Relaxed point defects in Lu2O2S (P-3m1)

Each is one defect in a periodic cell, named by the atoms that it adds and removes. Nearby atoms may have rearranged, and its site needn't be the most stable one. Unless it was free, the lattice is the bulk crystal's, which may come from another functional.

One interstitial Li atom (LiLu24O24S12, charge -1), loosely relaxed in r2SCAN:
61
Lattice="7.3993 0 -6.479 -3.6997 6.408 -6.479 3.6997 6.408 6.479" pbc="T T T"
O 1.838 5.322 -8.88
O 5.552 5.318 -8.867
O 3.82 8.488 -8.857
Lu 1.854 7.577 -8.378
Lu 3.678 4.279 -8.286
Lu 5.603 7.453 -8.31
S 1.843 3.223 -6.481
S 5.547 3.212 -6.51
S -0.031 6.43 -6.499
S 3.693 6.411 -6.494
S 1.853 9.601 -6.486
S 5.561 9.6 -6.501
Li -1.913 7.523 -5.9
Lu 1.811 5.356 -4.662
Lu 3.723 8.516 -4.672
Lu 7.381 8.515 -4.662
Lu 5.543 11.684 -4.66
Lu 3.812 2.205 -4.62
Lu -1.857 5.248 -4.583
Lu 5.538 5.242 -4.598
Lu 0.094 8.593 -4.595
Lu 7.178 2.283 -4.531
O 5.538 0.919 -4.108
O -0.008 4.254 -4.078
O 3.585 4.342 -4.114
O 7.512 4.389 -4.095
O -1.793 7.445 -4.115
O 1.872 7.475 -4.075
O 5.552 7.485 -4.086
O 3.701 10.649 -4.104
O 7.398 10.646 -4.07
O -0.009 2.14 -2.436
O 3.59 2.072 -2.408
O 1.835 5.339 -2.403
O 9.284 5.36 -2.397
O 5.537 5.466 -2.378
O 0.038 8.555 -2.396
O 3.69 8.554 -2.406
O 7.401 8.554 -2.402
O 1.863 11.719 -2.448
Lu 1.804 1.028 -2.021
Lu 3.795 4.217 -1.91
Lu 7.315 4.243 -1.888
Lu 0.021 4.264 -1.818
Lu 1.874 7.446 -1.816
Lu 5.551 7.523 -1.826
Lu 9.238 7.483 -1.84
Lu -0.003 10.689 -1.832
Lu 3.709 10.679 -1.85
S 1.858 3.225 -0.009
S 0.011 6.4 -0.006
S 3.708 6.4 -0.02
S 7.417 6.407 -0.021
S 1.851 9.618 -0.004
Lu 5.58 5.329 1.761
Lu 1.904 5.385 1.833
Lu 3.704 8.544 1.779
O 5.542 7.462 2.311
O 3.731 4.285 2.395
O 1.85 7.508 2.386
S 3.692 6.405 6.466

One interstitial Li atom (LiLu24O24S12, atomic moments summing to 0.5 μB), loosely relaxed in r2SCAN:
61
Lattice="7.3993 0 -6.479 -3.6997 6.408 -6.479 3.6997 6.408 6.479" pbc="T T T"
O 5.546 5.335 -8.877
O 1.853 5.371 -8.884
O 3.693 8.572 -8.874
Lu 3.675 4.284 -8.296
Lu 1.839 7.494 -8.303
Lu 5.532 7.48 -8.318
S 5.558 3.221 -6.483
S 0.014 6.415 -6.494
S 3.693 6.427 -6.493
S 5.557 9.636 -6.496
Li -1.798 7.515 -5.914
Lu 3.698 2.153 -4.704
Lu 1.862 5.305 -4.658
Lu 5.537 5.389 -4.663
Lu 7.374 8.552 -4.669
Lu 5.578 11.784 -4.658
Lu 7.327 2.21 -4.588
Lu -1.849 5.253 -4.595
Lu 3.651 8.594 -4.63
Lu 0.192 8.659 -4.555
O 5.539 1.103 -4.079
O 0.004 4.26 -4.085
O 3.72 4.277 -4.098
O 7.377 4.312 -4.07
O 1.888 7.376 -4.084
O -1.856 7.482 -4.128
O 5.544 7.501 -4.092
O 3.786 10.738 -4.113
O 7.393 10.677 -4.075
O -0.007 2.152 -2.445
O 3.694 2.156 -2.443
O 1.85 5.324 -2.401
O 5.55 5.362 -2.408
O 9.246 5.377 -2.399
O -0.045 8.528 -2.382
O 3.752 8.532 -2.393
O 7.405 8.562 -2.407
O 1.857 11.825 -2.428
Lu 1.846 1.106 -2.024
Lu 1.866 7.512 -1.856
Lu 9.246 7.499 -1.852
Lu 0.036 10.685 -1.871
Lu 3.664 10.669 -1.893
Lu 0.008 4.283 -1.832
Lu 3.712 4.292 -1.848
Lu 7.408 4.31 -1.812
Lu 5.568 7.485 -1.835
S 0.028 0.031 -0.02
S 1.855 3.228 -0.014
S 5.554 3.217 -0.035
S -0.01 6.424 -0.021
S 3.692 6.41 -0.021
S 7.416 6.424 -0.011
S 1.846 9.633 -0.016
S 5.543 9.629 -0.024
Lu 5.557 5.263 1.815
Lu 1.811 5.388 1.821
Lu 3.685 8.546 1.768
O 5.545 7.485 2.308
O 3.617 4.36 2.383
O 1.836 7.507 2.377

One interstitial Li atom (LiLu48O48S24, charge +1), relaxed in r2SCAN:
121
Lattice="11.099 6.408 0 0 12.816 0 0 0 12.9581" pbc="T T T"
S 5.547 3.203 0.004
S 0.003 6.396 0.002
S 3.698 6.395 0.002
S 7.412 6.412 0.001
S 1.85 9.615 0.004
S 5.54 9.621 0.002
S 9.252 9.61 0.004
S 7.387 12.82 0.002
S 9.259 16.028 0.001
Li 1.849 1.068 0.548
Lu 9.237 5.333 1.839
Lu 1.85 5.354 1.839
Lu 5.562 5.353 1.826
Lu 3.706 8.526 1.827
Lu 7.382 8.547 1.826
Lu 5.562 11.74 1.839
Lu 9.238 11.762 1.827
Lu 11.093 14.935 1.827
Lu 7.417 14.955 1.827
Lu 3.798 2.193 1.898
Lu 11.001 8.601 1.897
Lu 1.851 11.634 1.897
O 1.85 1.067 2.346
O 3.71 4.295 2.417
O 7.399 4.271 2.401
O 1.85 7.477 2.401
O 5.55 7.476 2.401
O 9.224 7.473 2.416
O 3.715 10.659 2.417
O 7.401 10.68 2.401
O 11.089 10.703 2.417
O 5.574 13.881 2.417
O 9.249 13.884 2.401
O 11.085 17.068 2.416
O 3.706 2.14 4.091
O 1.85 5.341 4.082
O 5.557 5.344 4.081
O 9.248 5.34 4.081
O 0.001 8.537 4.081
O 3.7 8.536 4.081
O 7.393 8.548 4.081
O 11.093 8.548 4.091
O 1.851 11.741 4.091
O 5.551 11.747 4.081
O 9.243 11.752 4.081
O 7.406 14.956 4.081
Lu 1.85 1.068 4.649
Lu 3.705 4.292 4.67
Lu 7.402 4.273 4.655
Lu 1.85 7.474 4.656
Lu 5.55 7.476 4.657
Lu 9.231 7.471 4.67
Lu 3.714 10.666 4.67
Lu 7.398 10.682 4.655
Lu 11.095 10.7 4.671
Lu 5.569 13.878 4.671
Lu 9.249 13.885 4.657
Lu 11.085 17.075 4.67
S 1.85 3.207 6.466
S 5.558 3.209 6.477
S 3.701 6.41 6.482
S 7.398 6.409 6.482
S 11.097 6.406 6.465
S 1.85 9.602 6.477
S 5.55 9.61 6.482
S 9.241 9.617 6.477
S 3.702 12.814 6.466
S 7.401 12.816 6.482
S 11.098 12.818 6.482
S 9.249 16.018 6.482
Lu 3.724 2.15 8.263
Lu 1.849 5.344 8.304
Lu 5.555 5.345 8.309
Lu 9.246 5.337 8.304
Lu 3.702 8.536 8.31
Lu 7.392 8.546 8.309
Lu 11.074 8.558 8.263
Lu 1.85 11.719 8.263
Lu 5.553 11.746 8.304
Lu 9.243 11.753 8.309
Lu 11.097 14.944 8.309
Lu 7.407 14.954 8.309
O 1.85 1.068 8.791
O 3.704 4.277 8.87
O 7.404 4.274 8.885
O 1.85 7.472 8.885
O 5.55 7.476 8.887
O 9.243 7.477 8.869
O 3.701 10.674 8.87
O 7.396 10.682 8.885
O 11.094 10.684 8.87
O 5.556 13.886 8.87
O 9.249 13.884 8.887
O 11.098 17.081 8.87
O 0.001 2.136 10.521
O 3.699 2.136 10.521
O 1.85 11.749 10.521
O 1.85 5.329 10.559
O 5.554 5.34 10.561
O 9.259 5.346 10.559
O 0.003 8.54 10.561
O 3.697 8.541 10.562
O 7.398 8.548 10.561
O 9.245 11.747 10.561
O 5.54 11.754 10.559
O 7.402 14.956 10.561
Lu 1.85 1.068 10.931
Lu 3.71 4.276 11.114
Lu 7.407 4.277 11.134
Lu 1.85 7.468 11.135
Lu 5.55 7.476 11.137
Lu 9.241 7.483 11.114
Lu 0.002 10.67 11.114
Lu 3.699 10.67 11.114
Lu 7.392 10.684 11.134
Lu 11.089 10.685 11.114
Lu 5.558 13.891 11.114
Lu 9.249 13.884 11.137
S 1.85 3.206 12.953
S 11.097 6.407 12.952
S 3.701 12.815 12.953
